Relaxed structures from a DFT study of these cases:
- an inhibitor layer of 1,3-dimethylimidazol-2-ylidene (bound by IMe → C5H7N2* + ½ H2) on bare Mo(110)
- a full inhibitor layer of 1,3-dimethylimidazol-2-ylidene (bound by IMe → C5H7N2* + ½ H2) on bare Mo(110)

They can include metastable forms and reference structures, such as a clean host or a free molecule. Learned potentials proposed many of the starting structures, and made any amorphous part.

A slab (C15H21Mo88N6), relaxed in r2SCAN+rVV10 with the first 44 atoms held:
130
Lattice="12.9631 0 0 -6.1003 11.8623 0 0 0 25" pbc="T T F"
Mo 6.482 0 6
Mo 9.15 0.539 6
Mo 11.819 1.078 6
Mo 1.525 1.618 6
Mo 4.194 2.157 6
Mo 6.863 2.696 6
Mo 9.532 3.235 6
Mo -0.762 3.774 6
Mo 1.906 4.314 6
Mo 4.575 4.853 6
Mo 7.244 5.392 6
Mo -3.05 5.931 6
Mo -0.381 6.47 6
Mo 2.288 7.01 6
Mo 4.957 7.549 6
Mo 7.625 8.088 6
Mo -2.669 8.627 6
Mo 0 9.166 6
Mo 2.669 9.706 6
Mo 5.338 10.245 6
Mo -4.957 10.784 6
Mo -2.288 11.323 6
Mo 0 0 8.223
Mo 2.669 0.539 8.223
Mo 5.338 1.078 8.223
Mo 8.007 1.618 8.223
Mo 10.676 2.157 8.223
Mo 0.381 2.696 8.223
Mo 3.05 3.235 8.223
Mo 5.719 3.774 8.223
Mo 8.388 4.314 8.223
Mo -1.906 4.853 8.223
Mo 0.763 5.392 8.223
Mo 3.431 5.931 8.223
Mo 6.1 6.47 8.223
Mo 8.769 7.01 8.223
Mo -1.525 7.549 8.223
Mo 1.144 8.088 8.223
Mo 3.813 8.627 8.223
Mo 6.482 9.166 8.223
Mo -3.813 9.706 8.223
Mo -1.144 10.245 8.223
Mo 1.525 10.784 8.223
Mo 4.194 11.323 8.223
Mo 1.516 1.617 10.432
Mo 6.85 2.689 10.437
Mo 1.921 4.3 10.434
Mo 7.259 5.386 10.437
Mo -3.053 5.971 10.434
Mo 2.661 9.726 10.432
Mo 9.15 0.542 10.457
Mo 11.822 1.07 10.476
Mo 4.188 2.147 10.472
Mo 9.531 3.224 10.45
Mo -0.741 3.768 10.454
Mo 4.585 4.87 10.463
Mo -0.387 6.461 10.483
Mo 2.294 7.009 10.472
Mo 4.972 7.559 10.468
Mo 7.642 8.083 10.471
Mo -2.663 8.657 10.462
Mo 0.005 9.149 10.45
Mo 5.332 10.236 10.464
Mo -4.972 10.799 10.475
Mo -2.289 11.314 10.476
Mo 0.365 11.856 10.474
Mo 12.883 0.017 12.596
Mo 2.61 0.544 12.648
Mo 8.029 1.643 12.604
Mo 0.308 2.796 12.645
Mo 3.093 3.243 12.604
Mo 5.688 3.78 12.63
Mo 8.372 4.269 12.57
Mo -1.982 4.84 12.569
Mo 8.855 6.996 12.595
Mo 1.187 8.147 12.565
Mo 3.823 8.648 12.648
Mo 1.532 10.8 12.581
Mo 4.188 11.344 12.587
Mo 5.431 1.149 12.695
Mo 10.656 2.153 12.658
Mo 0.81 5.42 12.722
Mo 3.349 5.897 12.669
Mo 6.131 6.487 12.666
Mo -1.41 7.549 12.691
Mo 6.526 9.179 12.742
Mo -3.844 9.667 12.73
Mo -1.146 10.248 12.672
C 4.348 0.206 14.273
C -1.126 6.086 14.298
C 4.38 6.86 14.285
C 9.477 5.287 14.403
C 2.525 1.92 14.52
C -1.455 3.733 14.546
C 0.013 4.011 14.638
C 6.132 5.083 14.577
N 3.051 0.598 14.748
N -2.072 5.071 14.687
N 0.143 5.498 14.735
N 4.304 8.258 14.721
N -1.635 10.685 14.73
H 9.234 6.283 14.822
N 5.666 6.439 14.767
C 6.539 7.564 14.789
C 5.698 8.756 14.79
C -3.017 10.143 14.772
C -3.899 11.314 14.754
H 3.261 2.674 14.866
H 5.326 4.398 14.898
H 8.921 4.506 14.946
H 1.589 2 15.063
H 11.063 2.977 15.198
H 7.019 4.941 15.185
H -4.823 11.385 15.317
H 7.452 7.48 15.363
H 0.563 3.544 15.455
H -3.147 9.369 15.524
H 5.841 9.527 15.54
H 2.476 8.179 15.707
H 0.16 10.926 15.753
H 0.702 7.111 15.896
C 3.48 8.553 15.892
C -0.812 10.461 15.919
H 1.757 5.685 16.047
C 0.724 6.024 15.963
H -0.683 9.385 16.048
H 3.434 9.637 16.014
H 0.137 5.7 16.831
H 3.901 8.085 16.79
H -1.29 10.897 16.805
